Relaxed structures: Sc3Pt4In

One point defect at a time was put into Sc3Pt4In: Sc vacancy (14-fold site); In vacancy; Sc-on-In antisite. The perfect cell has 32 atoms. Its lattice was held, and the atoms relaxed.

Sc3Pt4In (R-3m), relaxed in PBEsol:
{"group": "R-3m", "cell": {"a": 4.594, "c": 22.732}, "sites": [["In", "3b", 0, 0, 0.5], ["Pt", "6c", 0, 0, 0.1183], ["Pt", "6c", 0, 0, 0.3702], ["Sc", "3a", 0, 0, 0], ["Sc", "6c", 0, 0, 0.2467]]}

A neutral Sc vacancy (14-fold site) in Sc3Pt4In (R-3m), 32-atom cell, relaxed in r2SCAN:
{"group": "R3m", "cell": {"a": 9.251, "c": 22.908}, "sites": [["In", "3a", 0, 0, 0.5045], ["In", "9b", 0.0065, 0.5032, 0.4988], ["Pt", "3a", 0, 0, 0.1621], ["Pt", "3a", 0, 0, 0.388], ["Pt", "3a", 0, 0, 0.6274], ["Pt", "3a", 0, 0, 0.8783], ["Pt", "9b", 0.0024, 0.5012, 0.8799], ["Pt", "9b", 0.0055, 0.5027, 0.3659], ["Pt", "9b", 0.0186, 0.5093, 0.6274], ["Pt", "9b", 0.1689, 0.3378, 0.4472], ["Sc", "3a", 0, 0, 0.7476], ["Sc", "3a", 0, 0, 0], ["Sc", "9b", 0.0031, 0.5015, 0.2446], ["Sc", "9b", 0.0206, 0.5103, 0.7544], ["Sc", "9b", 0.0279, 0.5139, 0.9962]]}

A neutral Sc vacancy (14-fold site) in Sc3Pt4In (R-3m), 32-atom cell, relaxed in PBEsol:
{"group": "R3m", "cell": {"a": 9.188, "c": 22.732}, "sites": [["In", "3a", 0, 0, 0.5036], ["In", "9b", 0.008, 0.504, 0.498], ["Pt", "3a", 0, 0, 0.162], ["Pt", "3a", 0, 0, 0.3859], ["Pt", "3a", 0, 0, 0.627], ["Pt", "3a", 0, 0, 0.8797], ["Pt", "9b", 0.0047, 0.5024, 0.8798], ["Pt", "9b", 0.0066, 0.5033, 0.3656], ["Pt", "9b", 0.0168, 0.5084, 0.627], ["Pt", "9b", 0.1676, 0.3353, 0.4469], ["Sc", "3a", 0, 0, 0.0003], ["Sc", "3a", 0, 0, 0.7479], ["Sc", "9b", 0.0033, 0.5016, 0.2441], ["Sc", "9b", 0.0211, 0.5105, 0.7542], ["Sc", "9b", 0.0257, 0.5128, 0.9959]]}

A neutral In vacancy in Sc3Pt4In (R-3m), 32-atom cell, relaxed in r2SCAN:
{"group": "R-3m", "cell": {"a": 9.251, "c": 22.908}, "sites": [["In", "9d", 0, 0.5, 0.5], ["Pt", "6c", 0, 0, 0.1183], ["Pt", "6c", 0, 0, 0.3678], ["Pt", "18h", 0.0054, 0.5027, 0.6298], ["Pt", "18h", 0.0097, 0.5048, 0.8816], ["Sc", "3a", 0, 0, 0], ["Sc", "6c", 0, 0, 0.2476], ["Sc", "9e", 0, 0.5, 0], ["Sc", "18h", 0.0095, 0.5047, 0.2445]]}

A neutral In vacancy in Sc3Pt4In (R-3m), 32-atom cell, relaxed in PBEsol:
{"group": "R-3m", "cell": {"a": 9.188, "c": 22.732}, "sites": [["In", "9e", 0, 0.5, 0], ["Pt", "6c", 0, 0, 0.1313], ["Pt", "6c", 0, 0, 0.3816], ["Pt", "18h", 0.0048, 0.5024, 0.1296], ["Pt", "18h", 0.0075, 0.5037, 0.3814], ["Sc", "3b", 0, 0, 0.5], ["Sc", "6c", 0, 0, 0.2525], ["Sc", "9d", 0, 0.5, 0.5], ["Sc", "18h", 0.0089, 0.5044, 0.7447]]}

A neutral Sc-on-In antisite in Sc3Pt4In (R-3m), 32-atom cell, relaxed in r2SCAN:
{"group": "R-3m", "cell": {"a": 9.251, "c": 22.908}, "sites": [["In", "9d", 0, 0.5, 0.5], ["Pt", "6c", 0, 0, 0.1194], ["Pt", "6c", 0, 0, 0.3735], ["Pt", "18h", 0.0054, 0.5027, 0.3704], ["Pt", "18h", 0.0116, 0.5058, 0.1197], ["Sc", "3a", 0, 0, 0], ["Sc", "3b", 0, 0, 0.5], ["Sc", "6c", 0, 0, 0.2465], ["Sc", "9e", 0, 0.5, 0], ["Sc", "18h", 0.0046, 0.5023, 0.7521]]}

A neutral Sc-on-In antisite in Sc3Pt4In (R-3m), 32-atom cell, relaxed in PBEsol:
{"group": "R-3m", "cell": {"a": 9.188, "c": 22.732}, "sites": [["In", "9e", 0, 0.5, 0], ["Pt", "6c", 0, 0, 0.1264], ["Pt", "6c", 0, 0, 0.3807], ["Pt", "18h", 0.0051, 0.5026, 0.8706], ["Pt", "18h", 0.0116, 0.5058, 0.6198], ["Sc", "3a", 0, 0, 0], ["Sc", "3b", 0, 0, 0.5], ["Sc", "6c", 0, 0, 0.2536], ["Sc", "9d", 0, 0.5, 0.5], ["Sc", "18h", 0.0046, 0.5023, 0.2522]]}
